Relaxed structures from a DFT study of In on Mo's site in free-standing monolayer 2H-MoTe2

They can include metastable forms and reference structures, such as a clean host or a free molecule. Learned potentials proposed many of the starting structures, and made any amorphous part.

A slab (InMo35Te72, charge +2, net moment 1 μB), relaxed in r2SCAN+rVV10:
108
Lattice="21.2375 0 0 -10.6187 18.3922 0 0 0 20" pbc="T T F"
Te 6.991 14.222 8.139
Te -7.011 14.257 8.128
Te -5.232 17.344 8.139
Te 7.101 2.044 8.206
Te 14.164 2.042 8.206
Te 17.728 2.024 8.227
Te 3.561 2.068 8.21
Te 10.629 2.052 8.191
Te 0.049 2.298 8.179
Te 5.329 5.125 8.206
Te 8.861 5.11 8.203
Te 12.398 5.107 8.204
Te 15.934 5.109 8.208
Te -1.783 5.199 8.154
Te 1.804 5.216 8.154
Te -3.546 8.192 8.2
Te 0.002 8.202 8.218
Te 3.556 8.199 8.197
Te 7.093 8.171 8.188
Te 10.626 8.171 8.208
Te 14.159 8.167 8.19
Te -5.304 11.228 8.206
Te -1.765 11.247 8.191
Te 1.763 11.244 8.192
Te 5.3 11.218 8.202
Te 8.851 11.229 8.206
Te 12.399 11.232 8.207
Te -3.527 14.302 8.222
Te -0.004 14.3 8.193
Te 3.514 14.293 8.218
Te 10.606 14.305 8.217
Te 8.621 17.189 8.17
Te 5.214 17.337 8.153
Te -1.752 17.375 8.2
Te 1.749 17.372 8.198
Te -8.706 17.293 8.306
Mo 3.761 0.003 10
Mo 10.621 0.02 10
In 21.024 0.099 10.001
Mo 5.339 3.078 10
Mo 8.869 3.063 10
Mo 12.392 3.057 10
Mo 15.937 3.061 10.001
Mo -1.806 3.249 10
Mo 1.88 3.263 10
Mo -3.527 6.15 10
Mo 0.004 6.135 10
Mo 7.093 6.147 10
Mo 10.63 6.127 10
Mo 14.166 6.138 10
Mo 3.548 6.167 10
Mo -1.782 9.221 10
Mo 1.786 9.218 10
Mo 5.334 9.183 10
Mo 8.841 9.193 10
Mo 12.408 9.191 10
Mo 15.914 9.185 10
Mo -3.53 12.245 10
Mo 3.527 12.241 10
Mo 10.625 12.249 10
Mo -7.066 12.283 10
Mo -0.002 12.263 10
Mo 7.061 12.255 10
Mo -8.714 15.14 10
Mo 8.701 15.124 10
Mo -5.333 15.337 10
Mo -1.75 15.336 10
Mo 1.743 15.331 10
Mo 5.311 15.32 10
Mo 6.886 18.333 10.001
Mo -3.533 18.374 10
Mo 3.524 18.377 10
Te -8.707 17.293 11.694
Te 7.101 2.044 11.794
Te 14.163 2.042 11.795
Te 17.729 2.024 11.774
Te 3.561 2.067 11.791
Te 10.628 2.052 11.809
Te 0.049 2.299 11.822
Te 5.329 5.125 11.795
Te 8.861 5.11 11.797
Te 12.397 5.107 11.796
Te 15.934 5.109 11.793
Te -1.783 5.199 11.847
Te 1.804 5.216 11.847
Te -3.546 8.192 11.801
Te 0.002 8.202 11.783
Te 3.556 8.199 11.803
Te 7.093 8.171 11.813
Te 10.626 8.171 11.793
Te 14.159 8.167 11.811
Te -5.304 11.228 11.794
Te -1.765 11.247 11.809
Te 1.763 11.244 11.808
Te 5.3 11.218 11.798
Te 8.851 11.229 11.795
Te 12.399 11.232 11.793
Te -3.527 14.302 11.778
Te -0.004 14.3 11.807
Te 3.514 14.292 11.783
Te 10.607 14.305 11.783
Te 8.621 17.189 11.832
Te 5.214 17.337 11.848
Te -1.752 17.375 11.8
Te 1.749 17.372 11.802
Te 6.991 14.222 11.862
Te -7.011 14.257 11.872
Te -5.233 17.344 11.861

A slab (InMo35Te72, charge +2, net moment 3 μB), relaxed in r2SCAN+rVV10:
108
Lattice="21.2375 0 0 -10.6187 18.3922 0 0 0 20" pbc="T T F"
Te -1.772 5.198 8.113
Te 1.784 5.195 8.135
Te 5.194 17.336 8.133
Te 14.155 2.049 8.206
Te 17.709 2.031 8.214
Te 3.568 2.053 8.21
Te 7.106 2.052 8.205
Te 10.623 2.056 8.186
Te 5.32 5.127 8.206
Te 8.856 5.12 8.201
Te 12.389 5.118 8.209
Te 15.931 5.116 8.206
Te -3.547 8.178 8.212
Te 0.005 8.187 8.222
Te 3.554 8.187 8.197
Te 7.091 8.18 8.193
Te 10.62 8.183 8.199
Te 14.152 8.178 8.187
Te -5.296 11.223 8.196
Te -1.762 11.237 8.189
Te 1.765 11.237 8.195
Te 5.298 11.219 8.193
Te 8.847 11.242 8.201
Te 12.393 11.24 8.206
Te 7.006 14.241 8.16
Te -7.015 14.254 8.161
Te -3.516 14.291 8.216
Te 0 14.293 8.189
Te 3.516 14.286 8.213
Te 10.618 14.326 8.218
Te -8.615 17.294 8.167
Te -5.202 17.349 8.154
Te 8.585 17.269 8.17
Te -1.741 17.369 8.195
Te 1.749 17.37 8.205
Te 0.003 2.236 8.304
Mo 10.619 0.025 9.998
Mo 5.336 3.082 9.998
Mo 8.874 3.074 9.999
Mo 12.384 3.058 9.999
Mo 15.934 3.071 9.999
Mo -1.876 3.303 10
Mo 1.89 3.27 9.999
Mo -3.503 6.108 10
Mo -0.01 6.099 10
Mo 3.525 6.149 9.999
Mo 7.085 6.148 9.999
Mo 10.618 6.146 9.999
Mo 14.173 6.149 9.999
Mo -1.776 9.211 9.999
Mo 1.792 9.204 9.999
Mo 5.324 9.19 9.999
Mo 8.849 9.202 9.999
Mo 12.396 9.191 9.999
Mo 15.907 9.187 9.999
Mo -3.525 12.235 9.999
Mo 3.534 12.237 9.999
Mo 7.051 12.244 9.998
Mo -7.052 12.254 9.998
Mo -0.002 12.257 9.999
Mo 10.617 12.264 9.997
Mo -8.732 15.215 9.996
Mo 8.721 15.191 9.996
Mo -5.298 15.331 9.998
Mo -1.741 15.327 9.999
Mo 1.746 15.319 9.999
Mo 5.294 15.338 9.998
In 10.605 18.187 9.99
Mo -6.865 18.384 9.997
Mo -3.501 18.381 9.998
Mo 3.536 18.379 9.998
Mo 6.825 18.362 9.999
Te 0.004 2.238 11.697
Te 14.154 2.048 11.791
Te 17.708 2.03 11.784
Te 3.569 2.051 11.786
Te 7.105 2.052 11.792
Te 10.623 2.055 11.811
Te 5.32 5.126 11.792
Te 8.856 5.12 11.797
Te 12.389 5.118 11.788
Te 15.931 5.116 11.793
Te -3.547 8.178 11.787
Te 0.006 8.187 11.777
Te 3.555 8.187 11.802
Te 7.092 8.18 11.805
Te 10.62 8.183 11.798
Te 14.151 8.178 11.811
Te -5.297 11.224 11.802
Te -1.762 11.238 11.809
Te 1.765 11.237 11.803
Te 5.298 11.219 11.805
Te 8.848 11.243 11.795
Te 12.392 11.241 11.79
Te 7.008 14.243 11.835
Te -7.017 14.255 11.833
Te -3.517 14.291 11.781
Te 0 14.293 11.808
Te 3.517 14.287 11.783
Te 10.618 14.327 11.775
Te -8.62 17.297 11.822
Te -5.203 17.349 11.841
Te 8.59 17.272 11.818
Te -1.741 17.369 11.802
Te 1.749 17.37 11.792
Te -1.772 5.198 11.887
Te 1.785 5.195 11.864
Te 5.193 17.335 11.863

A slab (InMo35Te72, charge +2, net moment 5 μB), relaxed in r2SCAN+rVV10:
108
Lattice="21.2375 0 0 -10.6187 18.3922 0 0 0 20" pbc="T T F"
Te -1.783 5.204 8.141
Te 1.787 5.202 8.14
Te -7.003 14.245 8.142
Te 7.008 14.247 8.14
Te -5.218 17.337 8.141
Te 5.223 17.337 8.139
Te 7.096 2.047 8.208
Te 14.146 2.046 8.208
Te 3.554 2.051 8.218
Te 10.621 2.053 8.193
Te 17.686 2.053 8.217
Te -0.001 2.281 8.232
Te 5.321 5.121 8.207
Te 8.854 5.112 8.206
Te 12.387 5.111 8.206
Te 15.92 5.122 8.208
Te -3.55 8.19 8.203
Te 0.002 8.196 8.221
Te 3.553 8.189 8.203
Te 7.089 8.171 8.193
Te 10.62 8.171 8.206
Te 14.152 8.17 8.193
Te -5.301 11.222 8.203
Te -1.763 11.243 8.194
Te 1.767 11.243 8.194
Te 5.305 11.223 8.202
Te 8.846 11.227 8.209
Te 12.396 11.226 8.208
Te -3.519 14.295 8.22
Te 0.002 14.3 8.194
Te 3.523 14.295 8.221
Te 10.621 14.29 8.217
Te -8.64 17.249 8.226
Te 8.645 17.255 8.235
Te -1.75 17.374 8.203
Te 1.753 17.374 8.202
Mo 10.621 0.022 10.002
Mo 5.329 3.078 10.001
Mo 8.863 3.063 10.002
Mo 12.379 3.063 10.002
Mo 15.912 3.077 10.001
Mo -1.86 3.263 10
Mo 1.861 3.262 9.998
Mo -3.527 6.147 10.001
Mo 0.002 6.119 10.001
Mo 3.53 6.144 10.001
Mo 7.084 6.143 10.002
Mo 10.62 6.131 10.003
Mo 14.157 6.143 10.002
Mo -1.783 9.213 10.001
Mo 1.786 9.213 10.001
Mo 5.33 9.187 10.002
Mo 8.842 9.188 10.003
Mo 12.398 9.188 10.003
Mo 15.912 9.186 10.002
Mo -3.531 12.241 10.001
Mo 3.535 12.24 10.001
Mo 10.622 12.241 10.001
Mo -7.059 12.264 10.001
Mo 0.002 12.262 10.001
Mo 7.062 12.266 10.001
Mo -8.722 15.152 9.999
Mo 8.726 15.151 9.999
Mo -5.317 15.333 10.001
Mo -1.746 15.331 10.001
Mo 1.749 15.333 10.001
Mo 5.323 15.334 9.999
In -10.604 18.39 9.998
Mo -6.864 18.371 9.999
Mo -3.531 18.376 10.001
Mo 3.535 18.375 10.001
Mo 6.864 18.375 9.999
Te 7.094 2.047 11.795
Te 14.147 2.046 11.795
Te 3.553 2.051 11.781
Te 10.621 2.053 11.812
Te 17.687 2.052 11.783
Te -0.001 2.281 11.766
Te 5.32 5.121 11.795
Te 8.854 5.111 11.799
Te 12.387 5.111 11.799
Te 15.922 5.121 11.795
Te -3.549 8.189 11.8
Te 0.001 8.195 11.781
Te 3.552 8.188 11.799
Te 7.088 8.171 11.812
Te 10.62 8.172 11.799
Te 14.153 8.171 11.811
Te -5.301 11.223 11.8
Te -1.763 11.243 11.808
Te 1.767 11.243 11.808
Te 5.305 11.224 11.8
Te 8.846 11.228 11.795
Te 12.396 11.227 11.796
Te -3.52 14.295 11.782
Te 0.002 14.3 11.808
Te 3.524 14.296 11.78
Te 10.621 14.292 11.782
Te -8.64 17.249 11.771
Te 8.645 17.255 11.763
Te -1.751 17.373 11.799
Te 1.754 17.373 11.8
Te -1.782 5.202 11.86
Te 1.785 5.2 11.861
Te -7.004 14.247 11.859
Te 7.009 14.248 11.86
Te -5.222 17.338 11.86
Te 5.224 17.337 11.86

A slab (InMo35Te72, net moment 3 μB), relaxed in r2SCAN+rVV10:
108
Lattice="21.2375 0 0 -10.6187 18.3922 0 0 0 20" pbc="T T F"
Te 3.527 2.037 8.235
Te 7.085 2.043 8.205
Te 10.621 2.048 8.194
Te 14.156 2.043 8.204
Te 17.715 2.037 8.234
Te 0.003 2.265 8.19
Te 5.312 5.115 8.205
Te 8.851 5.11 8.201
Te 12.391 5.11 8.2
Te 15.93 5.115 8.204
Te -1.788 5.199 8.161
Te 1.793 5.199 8.161
Te -3.544 8.196 8.192
Te 0.003 8.198 8.211
Te 3.549 8.196 8.193
Te 7.085 8.174 8.194
Te 10.621 8.176 8.2
Te 14.157 8.174 8.193
Te -5.293 11.225 8.192
Te -1.761 11.245 8.189
Te 1.767 11.245 8.19
Te 5.298 11.225 8.193
Te 8.847 11.238 8.204
Te 12.395 11.238 8.204
Te -7.011 14.244 8.161
Te 7.016 14.244 8.161
Te -3.518 14.296 8.211
Te 0.003 14.3 8.19
Te 3.523 14.296 8.211
Te 10.621 14.323 8.234
Te -8.655 17.262 8.19
Te -5.22 17.346 8.161
Te 5.225 17.346 8.161
Te 8.661 17.262 8.19
Te -1.746 17.368 8.193
Te 1.751 17.368 8.193
In 0.003 0.002 10.02
Mo 10.621 0.007 9.994
Mo 5.322 3.073 9.999
Mo 8.858 3.063 9.994
Mo 12.385 3.063 9.994
Mo 15.92 3.073 9.998
Mo -1.823 3.251 10.004
Mo 1.827 3.252 10.005
Mo 0.002 6.146 9.999
Mo 7.082 6.139 9.995
Mo 10.621 6.132 9.993
Mo 14.16 6.139 9.993
Mo -3.538 6.17 9.996
Mo 3.543 6.17 9.997
Mo -1.777 9.216 9.993
Mo 1.782 9.216 9.994
Mo 5.317 9.195 9.994
Mo 8.846 9.193 9.994
Mo 12.396 9.193 9.994
Mo 15.925 9.194 9.993
Mo -7.045 12.243 9.996
Mo -3.526 12.245 9.993
Mo 3.531 12.245 9.994
Mo 7.05 12.243 9.997
Mo 0.002 12.263 9.993
Mo 10.621 12.251 9.999
Mo -8.715 15.188 10.004
Mo 8.72 15.188 10.004
Mo -5.295 15.321 9.998
Mo -1.746 15.327 9.994
Mo 1.751 15.327 9.994
Mo 5.3 15.322 9.999
Mo -6.889 18.349 10.004
Mo 6.895 18.349 10.004
Mo -3.504 18.375 9.997
Mo 3.509 18.376 9.997
Te 3.531 2.039 11.771
Te 7.09 2.043 11.789
Te 10.621 2.049 11.794
Te 14.153 2.044 11.789
Te 17.71 2.039 11.771
Te 0.002 2.276 11.828
Te 5.314 5.118 11.789
Te 8.852 5.111 11.787
Te 12.39 5.111 11.786
Te 15.928 5.118 11.788
Te -1.791 5.206 11.838
Te 1.795 5.206 11.839
Te -3.545 8.199 11.796
Te 0.002 8.202 11.78
Te 3.549 8.199 11.797
Te 7.085 8.174 11.794
Te 10.621 8.174 11.786
Te 14.157 8.174 11.793
Te -5.291 11.223 11.796
Te -1.761 11.245 11.796
Te 1.765 11.245 11.797
Te 5.296 11.223 11.797
Te 8.846 11.234 11.789
Te 12.396 11.234 11.788
Te -7.006 14.239 11.838
Te 7.011 14.239 11.839
Te -3.514 14.293 11.779
Te 0.002 14.298 11.797
Te 3.52 14.293 11.78
Te 10.621 14.318 11.771
Te -8.647 17.257 11.827
Te -5.213 17.343 11.839
Te 5.218 17.344 11.839
Te 8.652 17.257 11.827
Te -1.744 17.366 11.797
Te 1.749 17.367 11.797

A slab (InMo35Te72, net moment 1 μB), relaxed in r2SCAN+rVV10:
108
Lattice="21.2375 0 0 -10.6187 18.3922 0 0 0 20" pbc="T T F"
Te 3.531 2.039 8.229
Te 7.087 2.043 8.205
Te 10.622 2.049 8.195
Te 14.157 2.042 8.206
Te 17.715 2.036 8.235
Te 0.006 2.265 8.193
Te 5.313 5.117 8.206
Te 8.852 5.111 8.201
Te 12.392 5.11 8.202
Te 15.931 5.114 8.206
Te -1.787 5.197 8.16
Te 1.793 5.2 8.161
Te -3.545 8.195 8.193
Te 0.002 8.197 8.213
Te 3.549 8.197 8.193
Te 7.085 8.175 8.196
Te 10.621 8.177 8.202
Te 14.157 8.173 8.194
Te -5.294 11.225 8.193
Te -1.762 11.244 8.19
Te 1.765 11.244 8.192
Te 5.296 11.225 8.195
Te 8.846 11.239 8.206
Te 12.394 11.239 8.206
Te -7.012 14.246 8.159
Te 7.013 14.243 8.165
Te -3.519 14.295 8.212
Te 0.002 14.298 8.191
Te 3.521 14.294 8.212
Te 10.62 14.323 8.234
Te -8.655 17.265 8.191
Te -5.219 17.346 8.159
Te 5.223 17.344 8.165
Te 8.658 17.26 8.193
Te -1.746 17.367 8.191
Te 1.75 17.366 8.194
In -0.001 0 10.018
Mo 10.62 0.006 9.994
Mo 5.321 3.073 9.998
Mo 8.859 3.065 9.994
Mo 12.386 3.064 9.995
Mo 15.921 3.071 10
Mo -1.826 3.253 10.005
Mo 1.839 3.254 10.004
Mo 0.003 6.142 9.999
Mo 7.083 6.139 9.995
Mo 10.621 6.132 9.994
Mo 14.16 6.139 9.995
Mo -3.536 6.168 9.998
Mo 3.542 6.172 9.998
Mo -1.779 9.216 9.995
Mo 1.782 9.216 9.995
Mo 5.315 9.194 9.996
Mo 8.846 9.194 9.996
Mo 12.397 9.194 9.995
Mo 15.924 9.194 9.994
Mo -7.045 12.246 9.997
Mo -3.527 12.244 9.994
Mo 3.529 12.245 9.996
Mo 7.047 12.241 9.999
Mo 0 12.262 9.994
Mo 10.62 12.253 10
Mo -8.715 15.184 10.003
Mo 8.719 15.187 10.006
Mo -5.298 15.323 9.997
Mo -1.746 15.328 9.994
Mo 1.75 15.326 9.996
Mo 5.296 15.319 10.001
Mo 6.893 18.349 10.006
Mo -6.882 18.358 10.002
Mo -3.503 18.374 9.996
Mo 3.506 18.375 9.999
Te 3.535 2.041 11.774
Te 7.091 2.043 11.787
Te 10.621 2.048 11.794
Te 14.152 2.043 11.79
Te 17.711 2.039 11.773
Te 0.006 2.274 11.824
Te 5.315 5.119 11.788
Te 8.853 5.111 11.788
Te 12.39 5.111 11.788
Te 15.928 5.117 11.789
Te -1.789 5.204 11.841
Te 1.795 5.206 11.84
Te -3.545 8.198 11.798
Te 0.001 8.201 11.779
Te 3.549 8.199 11.8
Te 7.085 8.174 11.795
Te 10.622 8.175 11.788
Te 14.157 8.174 11.795
Te -5.292 11.223 11.797
Te -1.762 11.245 11.798
Te 1.763 11.244 11.798
Te 5.293 11.222 11.8
Te 8.845 11.235 11.791
Te 12.396 11.236 11.789
Te -7.006 14.241 11.84
Te 7.009 14.238 11.84
Te -3.516 14.294 11.778
Te 0 14.298 11.798
Te 3.517 14.292 11.783
Te 10.621 14.319 11.773
Te -8.646 17.261 11.823
Te -5.213 17.344 11.838
Te 5.216 17.343 11.84
Te 8.651 17.256 11.827
Te -1.744 17.366 11.798
Te 1.746 17.365 11.798

A slab (InMo35Te72, net moment 5 μB), relaxed in r2SCAN+rVV10:
108
Lattice="21.2375 0 0 -10.6187 18.3922 0 0 0 20" pbc="T T F"
Te -1.771 5.219 8.121
Te 1.778 5.219 8.12
Te 6.988 14.243 8.149
Te -5.175 17.328 8.139
Te 5.182 17.328 8.139
Te 7.094 2.045 8.206
Te 14.149 2.045 8.206
Te 10.622 2.054 8.199
Te 5.311 5.12 8.211
Te 8.852 5.117 8.21
Te 12.392 5.117 8.21
Te 15.933 5.12 8.212
Te -3.546 8.191 8.205
Te 0.003 8.204 8.219
Te 3.552 8.191 8.204
Te 7.09 8.181 8.197
Te 10.622 8.188 8.21
Te 14.154 8.181 8.196
Te -5.291 11.224 8.202
Te -1.758 11.24 8.193
Te 1.764 11.241 8.192
Te 5.297 11.224 8.202
Te 8.849 11.253 8.207
Te 12.395 11.253 8.208
Te -6.982 14.244 8.15
Te -3.499 14.284 8.212
Te 0.003 14.292 8.194
Te 3.506 14.284 8.211
Te -8.598 17.281 8.173
Te 8.604 17.28 8.172
Te -1.737 17.367 8.2
Te 1.743 17.366 8.2
Te 3.532 2.031 8.259
Te 17.712 2.031 8.259
Te 0.004 2.228 8.296
Te 10.622 14.362 8.264
Mo 10.622 0.013 10
Mo 5.342 3.081 10
Mo 8.86 3.066 10
Mo 12.384 3.066 10
Mo 15.903 3.08 10
Mo -1.826 3.323 10
Mo 1.833 3.325 10
Mo 0.004 6.14 10
Mo 10.622 6.142 10
Mo -3.512 6.151 10
Mo 3.518 6.151 10
Mo 7.079 6.151 10
Mo 14.164 6.151 10
Mo -1.779 9.218 10
Mo 1.786 9.218 10
Mo 5.323 9.192 10
Mo 8.844 9.207 10
Mo 12.4 9.207 10
Mo 15.92 9.191 10
Mo -3.516 12.239 10
Mo 3.522 12.24 10
Mo -7.044 12.256 10
Mo 0.003 12.256 10
Mo 7.05 12.255 10
Mo 10.622 12.259 10
Mo -8.653 15.214 10.001
Mo 8.658 15.213 10.001
Mo -5.265 15.314 10
Mo -1.739 15.321 10
Mo 1.745 15.321 10
Mo 5.271 15.314 10
In 10.62 18.181 10.002
Mo -6.824 18.306 10
Mo 6.831 18.307 10
Mo -3.498 18.375 10
Mo 3.504 18.375 10
Te 3.532 2.031 11.741
Te 17.712 2.031 11.741
Te 0.004 2.228 11.705
Te 10.622 14.362 11.737
Te 7.094 2.045 11.794
Te 14.149 2.045 11.794
Te 10.622 2.054 11.801
Te 5.311 5.12 11.789
Te 8.852 5.117 11.79
Te 12.392 5.117 11.79
Te 15.933 5.12 11.789
Te -3.545 8.191 11.795
Te 0.003 8.205 11.78
Te 3.552 8.191 11.796
Te 7.089 8.181 11.803
Te 10.622 8.188 11.791
Te 14.154 8.181 11.804
Te -5.291 11.224 11.798
Te -1.758 11.24 11.807
Te 1.764 11.241 11.807
Te 5.296 11.224 11.798
Te 8.849 11.253 11.793
Te 12.395 11.253 11.793
Te -3.499 14.283 11.788
Te 0.003 14.292 11.805
Te 3.505 14.283 11.788
Te -8.597 17.281 11.829
Te 8.603 17.279 11.83
Te -1.737 17.366 11.8
Te 1.743 17.366 11.8
Te -1.771 5.219 11.879
Te 1.778 5.219 11.88
Te -6.982 14.244 11.851
Te 6.988 14.243 11.851
Te -5.175 17.328 11.862
Te 5.181 17.328 11.861

A slab (InMo35Te72, charge +1, net moment 4 μB), relaxed in r2SCAN+rVV10:
108
Lattice="21.2375 0 0 -10.6187 18.3922 0 0 0 20" pbc="T T F"
Te -7.014 14.257 8.139
Te -5.235 17.341 8.138
Te 7.096 2.044 8.21
Te 10.629 2.049 8.195
Te 14.162 2.041 8.206
Te 17.721 2.033 8.229
Te 3.55 2.061 8.223
Te 0.046 2.299 8.17
Te 5.325 5.124 8.205
Te 8.86 5.108 8.206
Te 12.397 5.106 8.205
Te 15.934 5.11 8.206
Te -1.783 5.198 8.164
Te 1.805 5.221 8.155
Te -3.547 8.195 8.199
Te 0 8.204 8.215
Te 3.552 8.201 8.198
Te 7.089 8.171 8.197
Te 10.626 8.168 8.206
Te 14.16 8.166 8.195
Te -5.303 11.227 8.201
Te -1.768 11.248 8.195
Te 1.761 11.247 8.196
Te 5.295 11.22 8.197
Te 8.845 11.222 8.205
Te 12.398 11.228 8.21
Te 7.003 14.224 8.156
Te -3.529 14.301 8.223
Te -0.004 14.302 8.195
Te 3.517 14.293 8.215
Te 10.612 14.291 8.222
Te 8.655 17.206 8.171
Te 5.229 17.34 8.164
Te -1.755 17.374 8.202
Te 1.751 17.369 8.2
Te -8.698 17.283 8.284
Mo 10.62 0.014 10
In 21.068 0.104 10
Mo 5.334 3.082 10
Mo 8.868 3.06 10
Mo 12.391 3.06 10
Mo 15.931 3.066 10
Mo -1.805 3.236 10
Mo 1.858 3.271 10
Mo 0.009 6.146 10
Mo 7.09 6.139 10
Mo 10.629 6.127 10
Mo 14.166 6.134 10
Mo -3.535 6.161 10
Mo 3.55 6.171 10
Mo -1.781 9.219 10
Mo 1.781 9.217 10
Mo 5.322 9.192 10
Mo 8.849 9.185 10
Mo 12.404 9.185 10
Mo 15.918 9.192 10
Mo -3.536 12.245 10
Mo 3.529 12.245 10
Mo 7.051 12.236 10
Mo 10.619 12.237 10
Mo -7.057 12.27 10
Mo -0.005 12.266 10
Mo -8.727 15.149 10
Mo 8.72 15.152 10
Mo -5.328 15.34 10
Mo -1.752 15.335 10
Mo 1.747 15.328 10
Mo 5.302 15.315 10
Mo 6.917 18.341 10
Mo -6.864 18.376 10
Mo -3.536 18.371 10
Mo 3.519 18.376 10
Te -8.698 17.283 11.717
Te 7.096 2.044 11.791
Te 10.629 2.049 11.805
Te 14.162 2.041 11.794
Te 17.722 2.033 11.772
Te 3.55 2.061 11.777
Te 0.047 2.299 11.83
Te 5.325 5.124 11.795
Te 8.86 5.108 11.794
Te 12.397 5.106 11.795
Te 15.934 5.11 11.794
Te -1.783 5.198 11.836
Te 1.805 5.221 11.845
Te -3.547 8.195 11.801
Te 0 8.204 11.785
Te 3.552 8.201 11.803
Te 7.089 8.171 11.803
Te 10.627 8.168 11.795
Te 14.16 8.166 11.805
Te -5.303 11.228 11.799
Te -1.768 11.248 11.805
Te 1.761 11.247 11.804
Te 5.295 11.22 11.803
Te 8.845 11.222 11.795
Te 12.399 11.228 11.79
Te 7.003 14.224 11.845
Te -3.529 14.301 11.777
Te -0.004 14.302 11.805
Te 3.516 14.293 11.786
Te 10.612 14.291 11.779
Te 8.655 17.206 11.83
Te 5.229 17.34 11.836
Te -1.755 17.374 11.798
Te 1.751 17.369 11.801
Te -7.014 14.257 11.861
Te -5.235 17.341 11.862

A slab (InMo35Te72, charge +1, net moment 2 μB), relaxed in r2SCAN+rVV10:
108
Lattice="21.2375 0 0 -10.6187 18.3922 0 0 0 20" pbc="T T F"
Te 0.011 2.315 8.142
Te -8.618 17.248 8.144
Te 8.584 17.215 8.137
Te 7.102 2.045 8.222
Te 14.158 2.046 8.229
Te 17.718 2.03 8.241
Te 3.56 2.056 8.205
Te 10.625 2.05 8.218
Te 5.322 5.128 8.223
Te 8.857 5.114 8.226
Te 12.393 5.11 8.229
Te 15.93 5.115 8.225
Te -1.788 5.203 8.165
Te 1.802 5.217 8.168
Te -3.544 8.194 8.223
Te 0.003 8.203 8.236
Te 3.552 8.2 8.221
Te 7.088 8.176 8.219
Te 10.622 8.176 8.229
Te 14.157 8.173 8.217
Te -5.295 11.226 8.223
Te -1.762 11.245 8.219
Te 1.764 11.243 8.221
Te 5.296 11.219 8.224
Te 8.849 11.236 8.229
Te 12.396 11.235 8.223
Te -7.01 14.243 8.166
Te 6.993 14.224 8.167
Te -3.515 14.294 8.235
Te -0.001 14.299 8.22
Te 3.513 14.29 8.24
Te 10.616 14.319 8.233
Te -5.206 17.346 8.168
Te 5.2 17.336 8.166
Te -1.743 17.369 8.221
Te 1.747 17.369 8.224
In 10.576 18.377 9.829
Mo 10.62 0.016 10.025
Mo 5.33 3.076 10.007
Mo 8.864 3.067 10.021
Mo 12.387 3.06 10.023
Mo 15.931 3.072 10.019
Mo 1.856 3.24 9.982
Mo -1.818 3.257 10.012
Mo -0.002 6.137 10.011
Mo 7.087 6.143 10.021
Mo 10.624 6.133 10.022
Mo 14.165 6.139 10.022
Mo -3.533 6.153 10.02
Mo 3.545 6.167 10.021
Mo -1.777 9.216 10.024
Mo 1.784 9.213 10.025
Mo 5.323 9.19 10.026
Mo 8.844 9.196 10.023
Mo 12.399 9.195 10.021
Mo 15.919 9.191 10.021
Mo -3.527 12.246 10.023
Mo 3.53 12.241 10.026
Mo 7.053 12.249 10.022
Mo -7.057 12.254 10.02
Mo 0 12.262 10.026
Mo 10.627 12.257 10.017
Mo -8.717 15.191 10.008
Mo 8.71 15.167 9.998
Mo -5.306 15.324 10.01
Mo -1.749 15.331 10.024
Mo 1.747 15.328 10.026
Mo 5.303 15.324 10.017
Mo 6.871 18.343 10.005
Mo -6.891 18.38 9.984
Mo -3.507 18.38 10.021
Mo 3.52 18.376 10.022
Te -8.707 17.302 11.748
Te 3.542 2.047 11.773
Te 7.09 2.048 11.81
Te 14.162 2.044 11.813
Te 17.723 2.025 11.784
Te 10.623 2.053 11.828
Te 0.014 2.213 11.752
Te 5.319 5.116 11.81
Te 8.855 5.112 11.817
Te 12.393 5.111 11.816
Te 15.932 5.113 11.814
Te 1.79 5.179 11.844
Te -3.545 8.191 11.821
Te 0.003 8.191 11.804
Te 3.551 8.192 11.828
Te 7.09 8.173 11.829
Te 10.623 8.176 11.816
Te 14.157 8.173 11.825
Te -5.298 11.227 11.821
Te -1.764 11.244 11.83
Te 1.764 11.242 11.831
Te 5.3 11.223 11.827
Te 8.852 11.241 11.812
Te 12.395 11.239 11.814
Te -3.526 14.3 11.804
Te -0.002 14.3 11.831
Te 3.521 14.294 11.806
Te 10.613 14.329 11.782
Te 8.664 17.261 11.779
Te -5.24 17.354 11.844
Te -1.75 17.372 11.827
Te 1.751 17.371 11.825
Te -1.786 5.196 11.861
Te 7.013 14.246 11.86
Te -7.017 14.251 11.857
Te 5.221 17.341 11.863
